Relaxed structures: Fm-3m Co2MnSn(110) on F-43m AlAs(110)

1 cell of Co2MnSn(110) on 1 of AlAs(110), with [1-10] along [1-10]; the film is strained by −4.5% and −4.5% in the plane and +5.0% along its normal. The learned potential PET-MAD placed the film on the substrate, for up to three pairs of terminations. DFT then relaxed up to 6 Å on each side of the interface, with the rest of the substrate held and the rest of the film rigid, and the same atoms of each slab alone.

The strained slab of Fm-3m Co2MnSn(110) alone (12 Co, 6 Mn and 6 Sn atoms), relaxed in r2SCAN+rVV10:
24
Lattice="4.0073 0 0 0 5.6672 0 0 0 25.6" pbc="T T F"
Sn 0.746 1.862 7.206
Co 2.75 0.425 7.508
Co 2.75 3.298 7.508
Mn 0.746 4.695 7.534
Co 0.746 0.505 9.565
Mn 2.75 1.862 9.588
Co 0.746 3.218 9.565
Sn 2.75 4.695 9.639
Mn 0.746 4.695 11.738
Co 2.75 0.428 11.757
Sn 0.746 1.862 11.752
Co 2.75 3.296 11.757
Co 0.746 0.445 13.901
Mn 2.75 1.862 13.901
Co 0.746 3.278 13.901
Sn 2.75 4.695 13.901
Co 2.75 0.445 16.104
Sn 0.746 1.862 16.104
Co 2.75 3.278 16.104
Mn 0.746 4.695 16.104
Co 0.746 0.445 18.307
Mn 2.75 1.862 18.307
Co 0.746 3.278 18.307
Sn 2.75 4.695 18.307
